Relaxed structures from a DFT study of SiHBr3 adsorbed on Si-terminated tetragonal MoSi2(112)

They can include metastable forms and reference structures, such as a clean host or a free molecule. Learned potentials proposed many of the starting structures, and made any amorphous part.

A slab (Br3HMo24Si61), relaxed in rev-vdW-DF2 with the first 48 atoms held:
89
Lattice="12.8556 0 0 -3.222 9.6417 0 0 0 27.5" pbc="T T F"
Si 3.178 3.18 6
Si 9.606 3.18 6
Si -0.039 6.394 6
Si 6.389 6.394 6
Si 3.172 9.608 6
Si 9.6 9.608 6
Si 5.609 2.397 6.673
Si 12.036 2.397 6.673
Si 2.392 5.611 6.673
Si 8.82 5.611 6.673
Si -0.825 8.825 6.673
Si 5.603 8.825 6.673
Mo 1.581 1.583 7.321
Mo 8.009 1.583 7.321
Mo 4.793 4.797 7.321
Mo 11.22 4.797 7.321
Mo 1.576 8.011 7.321
Mo 8.004 8.011 7.321
Si 3.982 0.769 7.968
Si 10.41 0.769 7.968
Si 0.765 3.983 7.968
Si 7.193 3.983 7.968
Si 3.977 7.197 7.968
Si 10.404 7.197 7.968
Si 3.196 3.199 8.641
Si 9.624 3.199 8.641
Si -0.02 6.413 8.641
Si 6.407 6.413 8.641
Si 3.191 9.627 8.641
Si 9.619 9.627 8.641
Mo 5.597 2.385 9.289
Mo 12.024 2.385 9.289
Mo 2.38 5.599 9.289
Mo 8.808 5.599 9.289
Mo -0.836 8.813 9.289
Mo 5.591 8.813 9.289
Si 1.57 1.571 9.937
Si 7.997 1.571 9.937
Si 4.781 4.785 9.937
Si 11.209 4.785 9.937
Si 1.564 7.999 9.937
Si 7.992 7.999 9.937
Si 4 0.787 10.609
Si 10.428 0.787 10.609
Si 0.784 4.001 10.609
Si 7.212 4.001 10.609
Si 3.995 7.215 10.609
Si 10.423 7.215 10.609
Mo 3.188 3.19 11.264
Mo 9.616 3.188 11.26
Mo -0.028 6.404 11.263
Mo 6.4 6.403 11.263
Mo 3.184 9.617 11.265
Mo 9.611 9.616 11.261
Si 5.609 2.403 11.839
Si 8.821 5.618 11.849
Si 5.602 8.831 11.849
Si 12.039 2.402 11.852
Si 2.391 5.617 11.852
Si -0.826 8.831 11.851
Si 1.589 1.57 12.733
Si 8.022 1.572 12.725
Si 4.8 4.787 12.728
Si 11.232 4.786 12.729
Si 1.586 8 12.732
Si 8.015 7.999 12.729
Mo 4.023 0.807 13.165
Mo 10.454 0.808 13.163
Mo 0.807 4.021 13.169
Mo 7.236 4.022 13.164
Mo -2.409 7.235 13.17
Mo 4.018 7.234 13.168
Si 9.653 3.156 13.85
Si 3.216 3.155 13.863
Si 0.005 6.367 13.861
Si 6.43 6.36 13.864
Si 3.217 9.584 13.866
Si 9.644 9.582 13.859
Si -0.619 2.309 14.335
Si 5.794 2.322 14.302
Si 2.594 5.527 14.332
Si 9.026 5.519 14.328
Si -0.613 8.735 14.329
Si 5.823 8.723 14.322
H 8.337 1.751 15.808
Si 8.214 1.892 17.277
Br 6.056 1.836 17.827
Br 9.103 3.833 17.886
Br 9.28 0.213 18.256

A slab (Br3HMo24Si61), relaxed in rev-vdW-DF2 with the first 48 atoms held:
89
Lattice="12.8556 0 0 -3.222 9.6417 0 0 0 27.5" pbc="T T F"
Si 3.178 3.18 6
Si 9.606 3.18 6
Si -0.039 6.394 6
Si 6.389 6.394 6
Si 3.172 9.608 6
Si 9.6 9.608 6
Si 5.609 2.397 6.673
Si 12.036 2.397 6.673
Si 2.392 5.611 6.673
Si 8.82 5.611 6.673
Si -0.825 8.825 6.673
Si 5.603 8.825 6.673
Mo 1.581 1.583 7.321
Mo 8.009 1.583 7.321
Mo 4.793 4.797 7.321
Mo 11.22 4.797 7.321
Mo 1.576 8.011 7.321
Mo 8.004 8.011 7.321
Si 3.982 0.769 7.968
Si 10.41 0.769 7.968
Si 0.765 3.983 7.968
Si 7.193 3.983 7.968
Si 3.977 7.197 7.968
Si 10.404 7.197 7.968
Si 3.196 3.199 8.641
Si 9.624 3.199 8.641
Si -0.02 6.413 8.641
Si 6.407 6.413 8.641
Si 3.191 9.627 8.641
Si 9.619 9.627 8.641
Mo 5.597 2.385 9.289
Mo 12.024 2.385 9.289
Mo 2.38 5.599 9.289
Mo 8.808 5.599 9.289
Mo -0.836 8.813 9.289
Mo 5.591 8.813 9.289
Si 1.57 1.571 9.937
Si 7.997 1.571 9.937
Si 4.781 4.785 9.937
Si 11.209 4.785 9.937
Si 1.564 7.999 9.937
Si 7.992 7.999 9.937
Si 4 0.787 10.609
Si 10.428 0.787 10.609
Si 0.784 4.001 10.609
Si 7.212 4.001 10.609
Si 3.995 7.215 10.609
Si 10.423 7.215 10.609
Mo 3.189 3.188 11.262
Mo 9.616 3.19 11.263
Mo -0.029 6.404 11.262
Mo 6.399 6.403 11.262
Mo 3.183 9.617 11.262
Mo 9.612 9.616 11.267
Si 12.033 2.407 11.835
Si 2.393 5.619 11.848
Si 5.609 2.402 11.853
Si 8.819 5.617 11.853
Si -0.824 8.83 11.853
Si 5.602 8.831 11.851
Si 1.597 1.569 12.726
Si 8.018 1.571 12.731
Si 4.805 4.785 12.729
Si 11.229 4.786 12.732
Si 1.587 8 12.729
Si 8.013 7.998 12.729
Mo 4.024 0.808 13.169
Mo 10.451 0.808 13.164
Mo 0.809 4.024 13.157
Mo 7.235 4.022 13.169
Mo -2.408 7.235 13.171
Mo 4.019 7.236 13.17
Si 9.649 3.147 13.863
Si 3.219 3.152 13.859
Si 0.007 6.361 13.86
Si 6.434 6.365 13.86
Si 3.217 9.581 13.86
Si 9.64 9.572 13.868
Si -0.591 2.296 14.291
Si 5.819 2.306 14.335
Si 2.604 5.514 14.322
Si 9.035 5.514 14.333
Si -0.606 8.724 14.333
Si 5.823 8.73 14.329
Br 2.138 1.868 17.159
Br 11.421 2.291 17.609
Br 0.746 5.198 17.671
Si 0.574 3.052 18.194
H 0.723 2.898 19.657

A slab (Br3HMo24Si61), relaxed in rev-vdW-DF2 with the first 48 atoms held:
89
Lattice="12.8556 0 0 -3.222 9.6417 0 0 0 27.5" pbc="T T F"
Si 3.178 3.18 6
Si 9.606 3.18 6
Si -0.039 6.394 6
Si 6.389 6.394 6
Si 3.172 9.608 6
Si 9.6 9.608 6
Si 5.609 2.397 6.673
Si 12.036 2.397 6.673
Si 2.392 5.611 6.673
Si 8.82 5.611 6.673
Si -0.825 8.825 6.673
Si 5.603 8.825 6.673
Mo 1.581 1.583 7.321
Mo 8.009 1.583 7.321
Mo 4.793 4.797 7.321
Mo 11.22 4.797 7.321
Mo 1.576 8.011 7.321
Mo 8.004 8.011 7.321
Si 3.982 0.769 7.968
Si 10.41 0.769 7.968
Si 0.765 3.983 7.968
Si 7.193 3.983 7.968
Si 3.977 7.197 7.968
Si 10.404 7.197 7.968
Si 3.196 3.199 8.641
Si 9.624 3.199 8.641
Si -0.02 6.413 8.641
Si 6.407 6.413 8.641
Si 3.191 9.627 8.641
Si 9.619 9.627 8.641
Mo 5.597 2.385 9.289
Mo 12.024 2.385 9.289
Mo 2.38 5.599 9.289
Mo 8.808 5.599 9.289
Mo -0.836 8.813 9.289
Mo 5.591 8.813 9.289
Si 1.57 1.571 9.937
Si 7.997 1.571 9.937
Si 4.781 4.785 9.937
Si 11.209 4.785 9.937
Si 1.564 7.999 9.937
Si 7.992 7.999 9.937
Si 4 0.787 10.609
Si 10.428 0.787 10.609
Si 0.784 4.001 10.609
Si 7.212 4.001 10.609
Si 3.995 7.215 10.609
Si 10.423 7.215 10.609
Mo 3.188 3.19 11.263
Mo 9.616 3.189 11.259
Mo -0.028 6.404 11.263
Mo 6.401 6.403 11.265
Mo 3.183 9.617 11.265
Mo 9.611 9.616 11.261
Si 5.61 2.402 11.844
Si 12.039 2.404 11.85
Si 5.6 8.835 11.841
Si 2.391 5.618 11.852
Si 8.821 5.616 11.852
Si -0.825 8.831 11.851
Si 1.589 1.57 12.734
Si 8.02 1.572 12.729
Si 4.8 4.785 12.726
Si 11.231 4.786 12.73
Si 1.586 8.001 12.733
Si 8.019 7.997 12.723
Mo 4.022 0.808 13.166
Mo 10.455 0.809 13.163
Mo 0.807 4.021 13.17
Mo 7.237 4.022 13.167
Mo -2.41 7.235 13.169
Mo 4.018 7.234 13.167
Si 9.653 3.155 13.85
Si 3.216 3.155 13.861
Si 0.004 6.368 13.861
Si 6.43 6.354 13.865
Si 3.218 9.585 13.866
Si 9.644 9.581 13.861
Si -0.618 2.308 14.331
Si 5.788 2.325 14.315
Si 2.596 5.527 14.331
Si 9.029 5.517 14.334
Si -0.617 8.737 14.33
Si 5.839 8.711 14.301
H 8.277 1.695 15.793
Si 8.388 1.681 17.269
Br 10.017 3.062 17.875
Br 5.63 9.251 17.932
Br 6.455 2.333 18.144

A slab (Br3HMo24Si61), relaxed in rev-vdW-DF2 with the first 48 atoms held:
89
Lattice="12.8556 0 0 -3.222 9.6417 0 0 0 27.5" pbc="T T F"
Si 3.178 3.18 6
Si 9.606 3.18 6
Si -0.039 6.394 6
Si 6.389 6.394 6
Si 3.172 9.608 6
Si 9.6 9.608 6
Si 5.609 2.397 6.673
Si 12.036 2.397 6.673
Si 2.392 5.611 6.673
Si 8.82 5.611 6.673
Si -0.825 8.825 6.673
Si 5.603 8.825 6.673
Mo 1.581 1.583 7.321
Mo 8.009 1.583 7.321
Mo 4.793 4.797 7.321
Mo 11.22 4.797 7.321
Mo 1.576 8.011 7.321
Mo 8.004 8.011 7.321
Si 3.982 0.769 7.968
Si 10.41 0.769 7.968
Si 0.765 3.983 7.968
Si 7.193 3.983 7.968
Si 3.977 7.197 7.968
Si 10.404 7.197 7.968
Si 3.196 3.199 8.641
Si 9.624 3.199 8.641
Si -0.02 6.413 8.641
Si 6.407 6.413 8.641
Si 3.191 9.627 8.641
Si 9.619 9.627 8.641
Mo 5.597 2.385 9.289
Mo 12.024 2.385 9.289
Mo 2.38 5.599 9.289
Mo 8.808 5.599 9.289
Mo -0.836 8.813 9.289
Mo 5.591 8.813 9.289
Si 1.57 1.571 9.937
Si 7.997 1.571 9.937
Si 4.781 4.785 9.937
Si 11.209 4.785 9.937
Si 1.564 7.999 9.937
Si 7.992 7.999 9.937
Si 4 0.787 10.609
Si 10.428 0.787 10.609
Si 0.784 4.001 10.609
Si 7.212 4.001 10.609
Si 3.995 7.215 10.609
Si 10.423 7.215 10.609
Mo 3.19 3.188 11.267
Mo 9.616 3.189 11.262
Mo -0.029 6.404 11.263
Mo 6.4 6.402 11.262
Mo 3.183 9.618 11.262
Mo 9.611 9.617 11.262
Si 2.389 5.621 11.836
Si 5.604 8.833 11.848
Si 5.609 2.402 11.853
Si 12.035 2.403 11.851
Si 8.82 5.616 11.853
Si -0.825 8.831 11.853
Si 1.591 1.57 12.729
Si 8.021 1.572 12.729
Si 4.809 4.783 12.727
Si 11.229 4.785 12.731
Si 1.585 8 12.732
Si 8.016 7.999 12.729
Mo 4.025 0.808 13.171
Mo 10.453 0.808 13.17
Mo 0.806 4.021 13.164
Mo 7.236 4.022 13.169
Mo -2.409 7.236 13.169
Mo 4.02 7.238 13.157
Si 3.218 3.144 13.868
Si 9.65 3.152 13.86
Si 0.004 6.361 13.863
Si 6.431 6.366 13.859
Si 3.218 9.575 13.86
Si 9.645 9.579 13.86
Si -0.599 2.302 14.329
Si 5.827 2.296 14.333
Si 2.62 5.51 14.291
Si 9.031 5.519 14.334
Si -0.609 8.727 14.333
Si 5.815 8.728 14.322
Br 5.338 5.077 17.162
Br 1.762 5.477 17.609
Br 3.924 8.398 17.67
Si 3.766 6.25 18.194
H 3.915 6.099 19.658

A slab (Br3HMo24Si61), relaxed in rev-vdW-DF2 with the first 48 atoms held:
89
Lattice="12.8556 0 0 -3.222 9.6417 0 0 0 27.5" pbc="T T F"
Si 3.178 3.18 6
Si 9.606 3.18 6
Si -0.039 6.394 6
Si 6.389 6.394 6
Si 3.172 9.608 6
Si 9.6 9.608 6
Si 5.609 2.397 6.673
Si 12.036 2.397 6.673
Si 2.392 5.611 6.673
Si 8.82 5.611 6.673
Si -0.825 8.825 6.673
Si 5.603 8.825 6.673
Mo 1.581 1.583 7.321
Mo 8.009 1.583 7.321
Mo 4.793 4.797 7.321
Mo 11.22 4.797 7.321
Mo 1.576 8.011 7.321
Mo 8.004 8.011 7.321
Si 3.982 0.769 7.968
Si 10.41 0.769 7.968
Si 0.765 3.983 7.968
Si 7.193 3.983 7.968
Si 3.977 7.197 7.968
Si 10.404 7.197 7.968
Si 3.196 3.199 8.641
Si 9.624 3.199 8.641
Si -0.02 6.413 8.641
Si 6.407 6.413 8.641
Si 3.191 9.627 8.641
Si 9.619 9.627 8.641
Mo 5.597 2.385 9.289
Mo 12.024 2.385 9.289
Mo 2.38 5.599 9.289
Mo 8.808 5.599 9.289
Mo -0.836 8.813 9.289
Mo 5.591 8.813 9.289
Si 1.57 1.571 9.937
Si 7.997 1.571 9.937
Si 4.781 4.785 9.937
Si 11.209 4.785 9.937
Si 1.564 7.999 9.937
Si 7.992 7.999 9.937
Si 4 0.787 10.609
Si 10.428 0.787 10.609
Si 0.784 4.001 10.609
Si 7.212 4.001 10.609
Si 3.995 7.215 10.609
Si 10.423 7.215 10.609
Mo 3.188 3.19 11.264
Mo 9.617 3.188 11.263
Mo -0.029 6.403 11.263
Mo 6.399 6.403 11.26
Mo 3.184 9.617 11.266
Mo 9.611 9.617 11.263
Si 5.604 2.408 11.837
Si 2.393 5.615 11.849
Si 8.822 5.619 11.847
Si 12.036 2.403 11.852
Si -0.826 8.831 11.851
Si 5.605 8.829 11.854
Si 1.591 1.572 12.733
Si 8.026 1.569 12.72
Si 4.802 4.787 12.731
Si 11.23 4.783 12.732
Si 1.583 7.998 12.726
Si 8.015 8.001 12.73
Mo 4.023 0.807 13.166
Mo 10.451 0.807 13.169
Mo 0.806 4.022 13.167
Mo 7.238 4.023 13.162
Mo -2.409 7.236 13.17
Mo 4.02 7.235 13.167
Si 6.438 6.369 13.85
Si 3.224 3.156 13.866
Si 9.648 3.151 13.863
Si 0.001 6.369 13.861
Si 3.212 9.566 13.867
Si 9.643 9.581 13.861
Si -0.611 2.308 14.331
Si 5.848 2.282 14.293
Si 2.575 5.536 14.326
Si 9.025 5.518 14.325
Si -0.616 8.739 14.329
Si 5.812 8.731 14.337
H 5.085 4.951 15.83
Si 5.314 4.791 17.284
Br 5.41 2.614 17.756
Br 7.234 5.766 17.827
Br 3.636 5.72 18.393
